Relaxed point defects in GaIn4Na5Mg10Te20 (Pmn21)

Each is one defect in a periodic cell, named by the atoms that it adds and removes. Nearby atoms may have rearranged, and its site needn't be the most stable one. Unless it was free, the lattice is the bulk crystal's, which may come from another functional.

Ga in place of one Na atom (Ga5In16Mg40Na19Te80, charge +2), relaxed in r2SCAN+rVV10:
160
Lattice="0 7.8857 -7.5256 0 7.8857 7.5256 47.4054 0 0" pbc="T T T"
Te 23.702 6.268 -4.934
Te 16.7 10.54 -4.755
Te 21.256 10.54 -4.771
Te 26.149 10.541 -4.77
Te 30.704 10.539 -4.751
Te 4.617 6.207 -4.744
Te 42.787 6.205 -4.742
Te 14.193 6.285 -4.729
Te 33.212 6.281 -4.726
Te 2.104 10.472 -4.659
Te 11.704 10.541 -4.745
Te 35.703 10.535 -4.74
Te 45.302 10.472 -4.658
Te 7.152 10.561 -4.682
Te 40.254 10.557 -4.68
Te 9.422 6.594 -4.476
Te 18.979 6.583 -4.532
Te 28.427 6.584 -4.526
Te 37.984 6.589 -4.47
Te -0.001 6.748 -4.476
Na 4.719 9.079 -3.876
Na 42.69 9.077 -3.877
Mg 7.114 5.232 -3.835
Mg 16.645 5.249 -3.779
Mg 30.76 5.248 -3.776
Mg 40.292 5.227 -3.831
Mg 21.359 5.257 -3.796
Mg 26.046 5.257 -3.795
Na 14.243 9.147 -3.794
Na 23.703 9.07 -3.811
Na 33.161 9.145 -3.793
In 18.996 9.28 -3.773
In 28.408 9.281 -3.77
Mg 35.567 5.249 -3.718
Mg 2.246 5.306 -3.697
Mg 11.838 5.255 -3.721
Mg 45.159 5.305 -3.697
Ga 0 9.249 -3.731
In 9.478 9.295 -3.714
In 37.929 9.291 -3.709
Te -0.003 1.524 -1.253
Te 18.983 1.609 -0.979
Te 28.421 1.609 -0.979
Te 38.001 1.65 -0.981
Te 9.402 1.652 -0.983
Te 6.663 5.139 -1.047
Te 40.739 5.14 -1.042
Te 21.579 5.22 -0.997
Te 25.826 5.221 -0.997
Te 30.917 5.249 -0.984
Te 16.486 5.251 -0.987
Te -0.001 9.206 -0.973
Te 18.985 9.493 -0.981
Te 28.419 9.493 -0.979
Te 2.279 13.082 -1.05
Te 11.895 13.129 -0.981
Te 16.493 13.142 -0.98
Te 21.578 13.106 -0.998
Te 25.828 13.106 -0.998
Te 30.91 13.141 -0.978
Te 35.507 13.128 -0.978
Te 45.124 13.082 -1.049
Te 6.908 13.194 -0.964
Te 40.494 13.193 -0.962
Te 11.911 5.263 -0.948
Te 35.492 5.259 -0.945
Te 9.427 9.436 -0.923
Te 37.976 9.435 -0.917
Te 23.703 1.08 -0.78
Te 14.196 1.303 -0.76
Te 33.206 1.301 -0.756
Te 2.184 5.385 -0.809
Te 45.22 5.386 -0.809
Te 23.702 8.967 -0.779
Te 14.209 9.198 -0.76
Te 33.195 9.196 -0.759
Te 4.687 9.259 -0.822
Te 42.717 9.258 -0.822
Te 4.599 1.325 -0.631
Te 42.805 1.325 -0.63
Na 9.31 6.505 -0.147
Na 38.09 6.505 -0.144
Na 19.062 6.61 -0.059
Na 28.344 6.611 -0.057
Na 19.067 14.5 -0.055
Mg 2.231 2.602 0.043
Mg 16.591 2.645 -0.009
Mg 21.438 2.592 -0.034
Mg 25.967 2.593 -0.034
Mg 30.812 2.644 -0.005
Mg 35.514 2.65 -0.012
Mg 45.17 2.603 0.045
Mg 11.888 2.654 -0.017
Ga 23.703 6.422 -0.04
In 14.237 6.508 0.021
In 33.166 6.506 0.022
Ga -0.001 6.693 -0.011
Mg 2.394 10.528 0.027
Mg 11.889 10.526 -0.013
Mg 16.6 10.536 -0.005
Mg 21.438 10.478 -0.034
Mg 25.966 10.479 -0.033
Mg 30.805 10.535 -0.004
Mg 35.513 10.525 -0.01
Mg 45.01 10.527 0.028
Mg 7.108 10.583 0.004
Mg 40.297 10.581 0.008
Ga 23.703 14.307 -0.041
In 4.589 14.352 -0.015
In 14.222 14.375 0.004
In 33.181 14.373 0.007
In 42.814 14.351 -0.013
Na 28.337 14.501 -0.049
Na 9.484 14.576 0.013
Na 37.917 14.574 0.019
Mg 7.054 2.607 0.085
Mg 40.349 2.606 0.086
In 4.694 6.657 0.119
In 42.71 6.657 0.121
Na -0.001 14.62 0.068
Te 23.702 6.268 2.592
Te -0.001 6.805 2.707
Te 14.203 6.286 2.809
Te 33.203 6.282 2.81
Te 7.123 10.511 2.777
Te 16.7 10.538 2.774
Te 21.256 10.541 2.755
Te 26.15 10.541 2.756
Te 30.706 10.538 2.775
Te 40.281 10.507 2.78
Te 2.174 10.57 2.83
Te 11.706 10.557 2.782
Te 35.696 10.552 2.784
Te 45.228 10.569 2.831
Te 4.674 6.339 2.869
Te 42.731 6.338 2.871
Te 9.44 6.608 2.931
Te 37.964 6.601 2.935
Te 18.981 6.585 2.992
Te 28.424 6.585 2.994
Ga -0.002 9.429 3.627
Mg 2.294 5.244 3.692
Mg 45.111 5.244 3.694
Mg 21.359 5.257 3.729
Mg 26.045 5.257 3.729
Na 14.238 9.15 3.73
Na 23.702 9.07 3.714
Na 33.164 9.145 3.732
In 9.465 9.288 3.748
In 37.937 9.283 3.749
Mg 16.652 5.248 3.754
Mg 30.753 5.247 3.755
Mg 7.175 5.281 3.77
Mg 11.823 5.261 3.764
Mg 35.58 5.255 3.767
Mg 40.231 5.277 3.773
In 18.997 9.281 3.755
In 28.409 9.281 3.756
Na 4.704 9.187 3.88
Na 42.7 9.186 3.883

Ga in place of one Na atom (Ga5In16Mg40Na19Te80, charge +1, atomic moments summing to 0.6 μB), relaxed in r2SCAN+rVV10:
160
Lattice="0 7.8857 -7.5256 0 7.8857 7.5256 47.4054 0 0" pbc="T T T"
Te 23.702 6.273 -4.936
Te 16.711 10.542 -4.755
Te 21.26 10.541 -4.771
Te 26.145 10.541 -4.771
Te 30.694 10.541 -4.752
Te 4.652 6.221 -4.73
Te 42.751 6.22 -4.727
Te 14.208 6.287 -4.727
Te 33.196 6.282 -4.722
Te 2.125 10.513 -4.69
Te 11.715 10.537 -4.738
Te 35.689 10.533 -4.733
Te 40.24 10.55 -4.698
Te 45.279 10.513 -4.689
Te 7.164 10.553 -4.7
Te 9.436 6.594 -4.488
Te 18.984 6.583 -4.531
Te 28.419 6.584 -4.526
Te 37.968 6.589 -4.484
Te -0.001 6.794 -4.474
Na 4.693 9.095 -3.857
Na 42.713 9.095 -3.855
Mg 7.107 5.232 -3.796
Mg 40.297 5.229 -3.792
Mg 16.638 5.253 -3.771
Mg 21.358 5.257 -3.801
Mg 26.046 5.257 -3.799
Mg 30.764 5.251 -3.768
Na 23.702 9.071 -3.814
Na 33.167 9.145 -3.796
Na 14.237 9.151 -3.797
Ga -0.001 9.323 -3.751
In 18.994 9.28 -3.772
In 28.41 9.281 -3.769
Mg 2.244 5.296 -3.724
Mg 11.82 5.258 -3.74
Mg 35.584 5.254 -3.738
Mg 45.159 5.296 -3.723
In 9.458 9.292 -3.722
In 37.945 9.288 -3.72
Te -0.001 1.562 -1.189
Te 0 9.351 -1.058
Te 9.434 1.629 -0.971
Te 18.989 1.609 -0.979
Te 28.415 1.607 -0.976
Te 37.97 1.625 -0.967
Te 6.819 5.184 -1.007
Te 21.581 5.221 -1.001
Te 25.825 5.221 -0.999
Te 35.463 5.246 -0.959
Te 40.585 5.182 -1.002
Te 11.941 5.251 -0.962
Te 16.508 5.255 -0.979
Te 30.895 5.253 -0.977
Te 18.991 9.493 -0.98
Te 28.412 9.493 -0.978
Te 2.339 13.094 -1.012
Te 11.927 13.127 -0.981
Te 16.511 13.142 -0.977
Te 21.58 13.107 -1
Te 25.824 13.107 -0.999
Te 30.893 13.141 -0.976
Te 35.477 13.125 -0.976
Te 45.065 13.096 -1.01
Te 6.941 13.16 -0.965
Te 40.464 13.158 -0.963
Te 2.302 5.302 -0.883
Te 45.102 5.302 -0.882
Te 9.449 9.458 -0.93
Te 37.956 9.456 -0.929
Te 23.702 1.085 -0.781
Te 14.212 1.305 -0.759
Te 33.192 1.301 -0.756
Te 23.702 8.97 -0.781
Te 4.689 9.222 -0.802
Te 14.22 9.196 -0.76
Te 33.185 9.194 -0.759
Te 42.716 9.219 -0.8
Te 4.648 1.31 -0.668
Te 42.756 1.309 -0.666
Na 9.377 6.553 -0.1
Na 19.065 6.613 -0.054
Na 28.34 6.613 -0.051
Na 38.026 6.552 -0.098
Na 19.067 14.501 -0.053
Mg 2.284 2.614 0.028
Mg 11.879 2.646 -0.005
Mg 16.586 2.646 -0.012
Mg 21.435 2.594 -0.034
Mg 25.969 2.594 -0.034
Mg 30.818 2.645 -0.01
Mg 35.525 2.642 -0.001
Mg 45.12 2.614 0.029
Ga 23.702 6.425 -0.044
In 14.238 6.505 0.018
In 33.166 6.502 0.019
Ga 0 6.708 -0.007
Mg 2.369 10.519 0.017
Mg 11.881 10.527 -0.003
Mg 16.593 10.535 -0.011
Mg 21.435 10.48 -0.034
Mg 25.968 10.48 -0.033
Mg 30.812 10.534 -0.009
Mg 35.523 10.524 0.001
Mg 40.33 10.548 0
Mg 45.035 10.52 0.017
Mg 7.075 10.55 -0.001
Ga 23.702 14.311 -0.044
In 4.629 14.352 0.002
In 14.226 14.377 0.006
In 33.177 14.374 0.01
In 42.774 14.352 0.005
Na 9.47 14.546 0.001
Na 28.337 14.5 -0.048
Na 37.934 14.542 0.005
Mg 7.05 2.616 0.052
Mg 40.354 2.614 0.056
In 4.685 6.575 0.065
In 42.72 6.573 0.069
Na 0 14.61 0.058
Te 23.702 6.273 2.59
Te 4.684 6.332 2.839
Te 14.217 6.29 2.807
Te 33.189 6.288 2.809
Te 42.721 6.328 2.843
Te 7.147 10.516 2.78
Te 16.71 10.542 2.772
Te 21.26 10.541 2.754
Te 26.145 10.541 2.755
Te 30.694 10.541 2.774
Te 35.687 10.547 2.791
Te 40.255 10.514 2.782
Te 2.148 10.558 2.819
Te 11.718 10.551 2.787
Te 45.256 10.558 2.82
Te -0.001 6.807 2.885
Te 9.451 6.597 2.964
Te 18.986 6.585 2.996
Te 28.419 6.584 2.998
Te 37.953 6.592 2.967
Mg 2.285 5.271 3.727
Mg 21.359 5.257 3.725
Mg 26.046 5.257 3.726
Mg 45.121 5.27 3.729
Na 23.702 9.071 3.711
Na 14.233 9.154 3.731
Na 33.171 9.153 3.73
Ga -0.001 9.385 3.697
Mg 7.135 5.276 3.769
Mg 11.814 5.258 3.759
Mg 16.644 5.251 3.758
Mg 30.761 5.251 3.76
Mg 35.589 5.254 3.764
Mg 40.27 5.272 3.772
Na 4.676 9.194 3.835
Na 42.727 9.192 3.836
In 9.455 9.284 3.759
In 18.994 9.281 3.756
In 28.41 9.281 3.758
In 37.949 9.279 3.763

Ga in place of one Mg atom (Ga5In16Mg39Na20Te80, charge -1), relaxed in r2SCAN+rVV10:
160
Lattice="0 7.8857 -7.5256 0 7.8857 7.5256 47.4054 0 0" pbc="T T T"
Te 23.701 6.275 -4.915
Te 42.718 6.318 -4.764
Te 45.33 10.551 -4.779
Te 4.718 6.281 -4.694
Te 14.234 6.274 -4.693
Te 33.167 6.298 -4.71
Te 7.18 10.496 -4.734
Te 11.747 10.525 -4.704
Te 16.717 10.532 -4.72
Te 21.265 10.538 -4.743
Te 26.137 10.539 -4.748
Te 30.688 10.542 -4.729
Te 35.665 10.563 -4.73
Te 40.211 10.582 -4.737
Te 9.466 6.557 -4.549
Te 18.996 6.578 -4.511
Te 28.406 6.584 -4.506
Te 37.944 6.62 -4.513
Te 0.08 6.832 -4.47
Te 2.161 10.694 -4.468
Na 42.793 9.2 -3.915
Mg 11.785 5.23 -3.766
Mg 21.351 5.253 -3.783
Mg 26.044 5.255 -3.782
Mg 35.609 5.284 -3.762
Mg 40.336 5.283 -3.777
Mg 45.191 5.344 -3.8
Na 14.214 9.13 -3.762
Na 23.695 9.066 -3.795
Na 33.197 9.154 -3.792
Mg 2.299 5.195 -3.705
Mg 7.096 5.225 -3.722
Mg 16.63 5.244 -3.731
Mg 30.77 5.255 -3.741
Na 4.634 9.157 -3.719
In 9.439 9.243 -3.747
In 18.986 9.274 -3.746
In 28.415 9.283 -3.749
In 37.962 9.315 -3.74
Ga 0.069 9.391 -3.715
Te 47.217 1.773 -1.411
Te 47.331 9.415 -1.09
Te 45.044 13.257 -1.068
Te 5.106 1.17 -0.958
Te 19.02 1.602 -0.955
Te 28.403 1.613 -0.961
Te 37.9 1.624 -0.961
Te 11.991 5.222 -0.971
Te 21.584 5.221 -0.978
Te 25.82 5.223 -0.979
Te 30.864 5.265 -0.954
Te 35.424 5.261 -0.971
Te 40.412 5.294 -0.996
Te 44.937 5.274 -1.008
Te 19.007 9.486 -0.955
Te 28.403 9.497 -0.959
Te 6.955 12.911 -0.957
Te 21.585 13.108 -0.977
Te 25.822 13.108 -0.978
Te 30.862 13.152 -0.955
Te 35.429 13.152 -0.969
Te 40.426 13.157 -0.994
Te 9.616 1.556 -0.918
Te 2.519 4.753 -0.929
Te 7.019 5.237 -0.94
Te 16.551 5.249 -0.946
Te 42.641 9.254 -0.869
Te 9.493 9.406 -0.948
Te 37.914 9.512 -0.948
Te 11.964 13.123 -0.941
Te 16.542 13.127 -0.946
Te 2.388 13.282 -0.859
Te 23.708 1.086 -0.758
Te 33.156 1.322 -0.751
Te 23.703 8.972 -0.758
Te 33.16 9.21 -0.753
Te 14.298 1.281 -0.746
Te 42.606 1.34 -0.742
Te 4.627 9.076 -0.683
Te 14.246 9.188 -0.726
Na 0.189 6.52 -0.177
Mg 45.018 10.628 -0.156
Mg 45.002 2.655 -0.059
Mg 2.279 10.59 -0.125
Na 9.355 14.454 -0.08
Mg 7.202 2.626 -0.003
Mg 11.958 2.633 0.043
Mg 16.606 2.643 0.015
Mg 21.438 2.595 -0.004
Mg 25.972 2.596 -0.012
Mg 30.816 2.659 0.005
Mg 35.519 2.661 0.013
Mg 40.304 2.705 -0.001
In 4.593 6.319 0.001
Ga 23.699 6.426 -0.023
In 14.239 6.491 0.028
In 33.161 6.516 0.022
Na 19.064 6.617 -0.017
Na 28.333 6.621 -0.034
Na 37.938 6.65 -0.024
In 42.716 6.583 -0.036
Mg 7.015 10.339 0.041
Mg 11.848 10.51 0.02
Mg 16.583 10.524 0.013
Mg 21.429 10.48 -0.006
Mg 25.969 10.481 -0.011
Mg 30.817 10.545 0.004
Mg 35.524 10.55 0.009
Mg 40.348 10.563 -0.01
Ga 23.701 14.311 -0.023
In 4.795 14.384 0.026
In 14.236 14.365 0.043
In 33.16 14.399 0.025
In 42.738 14.405 -0.03
Na 19.057 14.502 -0.036
Na 28.333 14.51 -0.029
Na 37.955 14.535 -0.021
Na 0.008 14.91 0.019
Na 9.484 6.577 0.06
Ga 2.403 1.967 0.151
Te 23.7 6.277 2.61
Te 45.132 10.675 2.603
Te 2.007 10.551 2.665
Te 4.682 6.233 2.809
Te 14.225 6.278 2.822
Te 33.165 6.3 2.813
Te 42.696 6.347 2.756
Te 7.172 10.499 2.827
Te 11.721 10.513 2.799
Te 16.716 10.529 2.806
Te 21.262 10.536 2.78
Te 26.137 10.537 2.778
Te 30.692 10.54 2.796
Te 35.668 10.572 2.789
Te 40.245 10.55 2.787
Te 47.377 6.828 2.857
Te 18.989 6.575 3.029
Te 28.405 6.582 3.016
Te 37.931 6.625 3.011
Te 9.447 6.559 3.081
Ga 47.218 9.385 3.548
Mg 45.164 5.312 3.647
Na 4.533 9.145 3.575
Mg 21.351 5.255 3.745
Mg 26.042 5.257 3.744
Na 14.196 9.139 3.746
Na 23.691 9.068 3.73
Na 33.208 9.154 3.734
Mg 7.055 5.205 3.802
Mg 11.794 5.236 3.796
Mg 16.616 5.247 3.795
Mg 30.77 5.257 3.783
Mg 35.602 5.278 3.765
Mg 40.322 5.304 3.751
Na 42.812 9.195 3.763
In 9.431 9.261 3.829
In 18.984 9.274 3.781
In 28.417 9.281 3.773
In 37.967 9.323 3.771
Mg 2.211 5.433 3.892

In in place of one Te atom (Ga4In17Mg40Na20Te79, charge +1), relaxed in r2SCAN+rVV10:
160
Lattice="0 7.8857 -7.5256 0 7.8857 7.5256 47.4054 0 0" pbc="T T T"
Te 23.663 6.269 -4.926
Te 21.163 10.531 -4.756
Te 26.106 10.529 -4.754
Te 30.664 10.536 -4.752
Te 4.81 6.29 -4.682
Te 33.168 6.28 -4.724
Te 42.743 6.271 -4.717
Te 14.221 6.429 -4.703
Te 16.607 10.424 -4.695
Te 35.685 10.534 -4.74
Te 40.252 10.52 -4.726
Te 45.339 10.536 -4.726
Te 2.184 10.565 -4.695
Te 7.362 10.473 -4.625
Te 18.951 6.523 -4.502
Te 28.388 6.577 -4.521
Te 37.96 6.578 -4.517
Te 0.072 6.794 -4.496
Te 9.609 7.001 -4.227
Na 13.859 9.366 -3.915
Mg 21.357 5.217 -3.784
Mg 30.759 5.246 -3.76
Mg 40.309 5.24 -3.765
Mg 2.331 5.298 -3.762
Mg 26.032 5.253 -3.795
Mg 35.59 5.251 -3.767
Mg 45.166 5.289 -3.756
Mg 11.812 5.409 -3.802
Na 23.656 9.077 -3.814
Na 4.689 9.174 -3.773
Na 33.172 9.152 -3.803
Na 42.777 9.155 -3.8
Ga 0.042 9.338 -3.758
In 28.396 9.275 -3.764
Mg 16.59 5.251 -3.749
In 18.946 9.215 -3.74
In 37.959 9.274 -3.748
Mg 7.288 5.502 -3.633
In 10.116 9.923 -3.6
Mg 12.002 2.512 -1.5
Te 0.028 1.607 -1.134
Te 0.043 9.467 -1.126
Te 18.986 1.574 -0.969
Te 28.388 1.605 -0.974
Te 37.946 1.598 -0.956
Te 2.563 5.235 -0.966
Te 11.966 5.22 -1.004
Te 21.55 5.197 -0.989
Te 25.8 5.219 -0.985
Te 30.863 5.248 -0.972
Te 35.434 5.232 -0.98
Te 40.453 5.226 -0.975
Te 45.011 5.226 -0.969
Te 18.959 9.482 -0.956
Te 28.387 9.491 -0.972
Te 37.946 9.485 -0.956
Te 21.546 13.098 -0.993
Te 25.792 13.098 -0.99
Te 30.861 13.136 -0.971
Te 35.435 13.116 -0.982
Te 40.45 13.111 -0.973
Te 45.01 13.105 -0.972
Te 7.064 13.223 -0.976
Te 9.469 1.449 -0.911
Te 16.536 5.242 -0.941
Te 11.941 13.037 -0.863
Te 2.488 13.074 -0.937
Te 16.508 13.07 -0.95
Te 23.681 1.075 -0.763
Te 33.166 1.298 -0.761
Te 7.095 5.123 -0.83
Te 23.67 8.957 -0.772
Te 33.165 9.184 -0.763
Te 9.517 9.749 -0.759
Te 4.651 1.268 -0.745
Te 14.283 1.273 -0.672
Te 42.721 1.292 -0.744
Te 14.163 9.092 -0.748
Te 4.804 9.182 -0.717
Te 42.726 9.183 -0.747
Na 9.493 6.881 -0.475
Mg 21.437 2.577 -0.02
Mg 25.97 2.591 -0.013
Mg 30.815 2.639 -0.015
Mg 35.524 2.631 -0.003
Mg 40.35 2.628 0.015
Mg 45.063 2.621 -0.009
Mg 2.312 2.651 0.039
Mg 16.657 2.652 0.048
Ga 23.682 6.41 -0.035
In 33.155 6.489 0.009
In 42.719 6.486 0.014
Na 19.1 6.627 -0.013
Na 28.34 6.615 -0.038
Na 37.939 6.619 -0.034
Na 0.054 6.662 -0.014
Mg 2.371 10.464 0.017
Mg 16.549 10.457 0.014
Mg 21.428 10.474 -0.033
Mg 25.961 10.47 -0.02
Mg 30.814 10.526 -0.016
Mg 35.523 10.516 -0.003
Mg 40.352 10.512 0.014
Mg 45.077 10.501 -0.01
In 14.246 14.323 0.017
Ga 23.684 14.3 -0.034
In 4.732 14.355 0.046
In 33.156 14.373 0.008
In 42.719 14.365 0.017
Na 19.059 14.472 -0.022
Na 28.332 14.499 -0.044
Na 37.937 14.503 -0.032
Na 0.027 14.579 -0.008
Mg 6.935 2.493 0.114
In 14.257 6.405 0.083
In 4.788 6.499 0.097
Mg 7.043 10.652 0.071
Mg 11.962 10.474 0.256
Na 9.504 14.401 0.327
In 9.771 3.906 1.16
Te 23.638 6.242 2.597
Te 14.014 5.913 2.844
Te 33.162 6.282 2.801
Te 42.733 6.267 2.805
Te 16.593 10.521 2.806
Te 21.198 10.502 2.761
Te 26.097 10.532 2.769
Te 30.663 10.534 2.773
Te 35.685 10.534 2.785
Te 40.254 10.52 2.799
Te 45.325 10.547 2.797
Te 2.173 10.554 2.81
Te 4.722 6.362 2.88
Te 9.461 6.569 2.867
Te 7.218 10.783 2.864
Te 18.873 6.569 3.02
Te 28.378 6.579 3.008
Te 37.953 6.582 3.007
Te 0.037 6.806 3.025
Te 11.792 10.5 3.112
Mg 26.024 5.248 3.728
Mg 21.296 5.252 3.74
Na 23.675 9.041 3.724
Na 33.172 9.152 3.724
Na 42.776 9.152 3.728
Na 4.72 9.267 3.73
Mg 16.596 5.137 3.782
Mg 7.07 5.223 3.759
Mg 30.752 5.249 3.766
Mg 40.299 5.24 3.762
Mg 2.271 5.305 3.796
Mg 35.586 5.251 3.757
Mg 45.151 5.282 3.768
Na 14.378 8.772 3.781
In 9.302 9.245 3.781
In 18.925 9.28 3.762
In 28.389 9.28 3.759
In 37.959 9.277 3.778
Ga 0.029 9.352 3.757
Mg 11.573 4.97 3.888

In in place of one Te atom (Ga4In17Mg40Na20Te79, charge -1), relaxed in r2SCAN+rVV10:
160
Lattice="0 7.8857 -7.5256 0 7.8857 7.5256 47.4054 0 0" pbc="T T T"
Te 23.703 6.273 -4.913
Te 4.688 6.304 -4.762
Te 42.715 6.299 -4.761
Te 14.243 6.286 -4.705
Te 33.162 6.285 -4.705
Te -0.001 6.89 -4.658
Te 7.14 10.495 -4.715
Te 16.718 10.53 -4.723
Te 21.272 10.537 -4.742
Te 26.133 10.536 -4.742
Te 30.687 10.528 -4.723
Te 40.266 10.492 -4.713
Te 11.732 10.554 -4.738
Te 35.673 10.551 -4.737
Te 9.472 6.593 -4.516
Te 18.999 6.578 -4.509
Te 28.405 6.578 -4.509
Te 37.933 6.59 -4.517
Mg 2.195 5.381 -3.852
Mg 45.209 5.378 -3.852
Mg 7.07 5.278 -3.772
Mg 11.801 5.256 -3.758
Mg 21.357 5.256 -3.777
Mg 26.048 5.254 -3.777
Mg 35.603 5.253 -3.758
Mg 40.334 5.273 -3.772
Na 14.194 9.148 -3.79
Na 23.702 9.059 -3.787
Na 33.209 9.146 -3.787
Na 4.485 9.186 -3.799
Na 42.92 9.18 -3.797
Ga -0.001 9.501 -3.764
Mg 16.636 5.248 -3.738
Mg 30.77 5.249 -3.737
In 9.438 9.289 -3.749
In 18.993 9.276 -3.747
In 28.412 9.275 -3.747
In 37.966 9.286 -3.749
In 0.001 9.697 -1.157
Te 0.001 1.611 -1.116
Te 19.011 1.6 -0.954
Te 28.395 1.6 -0.954
Te 6.99 5.156 -0.991
Te 16.548 5.246 -0.952
Te 21.584 5.216 -0.974
Te 25.823 5.216 -0.974
Te 30.857 5.245 -0.951
Te 40.41 5.151 -0.99
Te 11.974 5.253 -0.966
Te 35.43 5.252 -0.965
Te 2.362 5.461 -1.041
Te 45.036 5.455 -1.041
Te 9.553 9.482 -0.957
Te 19.016 9.486 -0.956
Te 28.389 9.485 -0.955
Te 37.851 9.481 -0.957
Te 2.447 12.832 -0.99
Te 44.959 12.827 -0.989
Te 11.985 13.129 -0.963
Te 16.545 13.14 -0.954
Te 21.584 13.101 -0.974
Te 25.822 13.102 -0.974
Te 30.861 13.138 -0.953
Te 35.42 13.127 -0.962
Te 6.953 13.159 -0.982
Te 40.45 13.154 -0.981
Te 9.492 1.594 -0.942
Te 37.912 1.589 -0.941
Te 23.703 1.081 -0.751
Te 4.673 1.315 -0.811
Te 42.731 1.309 -0.81
Te 23.702 8.964 -0.755
Te 42.492 9.147 -0.769
Te 4.914 9.153 -0.769
Te 14.281 9.186 -0.752
Te 33.125 9.185 -0.75
Te 14.257 1.311 -0.743
Te 33.149 1.31 -0.741
Mg 2.338 2.805 -0.18
Mg 45.065 2.799 -0.181
Na -0.001 14.474 -0.183
Mg 7.019 2.569 0.011
Mg 11.878 2.648 0.009
Mg 16.595 2.643 0.012
Mg 21.435 2.59 -0.004
Mg 25.97 2.59 -0.004
Mg 30.81 2.642 0.012
Mg 35.528 2.647 0.01
Mg 40.384 2.563 0.012
Ga 23.703 6.418 -0.021
In 4.741 6.48 -0.01
In 14.246 6.493 0.027
In 33.158 6.491 0.028
In 42.66 6.473 -0.009
Na 9.417 6.62 -0.03
Na 19.066 6.612 -0.03
Na 28.34 6.613 -0.027
Na 37.987 6.621 -0.029
Mg 11.923 10.527 0.021
Mg 16.605 10.535 0.008
Mg 21.438 10.476 -0.002
Mg 25.966 10.476 -0.003
Mg 30.801 10.533 0.008
Mg 35.482 10.526 0.024
Mg 7.16 10.574 -0.004
Mg 40.247 10.569 -0.004
Ga 23.703 14.306 -0.02
In 4.574 14.366 -0.043
In 14.245 14.388 0.029
In 33.16 14.386 0.029
In 42.829 14.36 -0.041
Na 9.441 14.501 -0.033
Na 19.067 14.497 -0.032
Na 28.34 14.497 -0.031
Na 37.963 14.499 -0.034
Mg 2.462 10.208 0.104
Mg 44.944 10.201 0.103
Na 47.398 6.87 0.235
Te 2.131 2.737 2.562
Te 45.272 2.736 2.562
Te 23.703 6.272 2.612
Te 4.722 6.297 2.786
Te 14.245 6.282 2.819
Te 33.16 6.281 2.819
Te 42.682 6.295 2.787
Te 11.756 10.538 2.805
Te 16.726 10.535 2.798
Te 21.276 10.538 2.786
Te 26.13 10.536 2.786
Te 30.68 10.535 2.798
Te 35.65 10.535 2.807
Te 7.217 10.562 2.783
Te 40.188 10.557 2.782
Te 2.159 10.57 2.898
Te 45.245 10.568 2.897
Te 9.47 6.59 3.013
Te 19.001 6.579 3.017
Te 28.405 6.578 3.019
Te 37.936 6.586 3.012
Te -0.001 6.789 3.19
Mg 2.303 5.216 3.745
Mg 45.101 5.214 3.746
Mg 21.358 5.253 3.748
Mg 26.048 5.253 3.749
Na 14.223 9.139 3.747
Na 23.702 9.056 3.743
Na 33.182 9.138 3.749
Na 4.689 9.16 3.699
Na 42.716 9.16 3.699
Mg 7.09 5.229 3.77
Mg 16.637 5.246 3.787
Mg 30.768 5.244 3.787
Mg 40.315 5.225 3.772
Mg 11.803 5.261 3.771
Mg 35.602 5.259 3.772
In 9.453 9.286 3.793
In 18.995 9.277 3.779
In 28.41 9.276 3.78
In 37.952 9.281 3.794
Ga -0.001 9.375 3.798
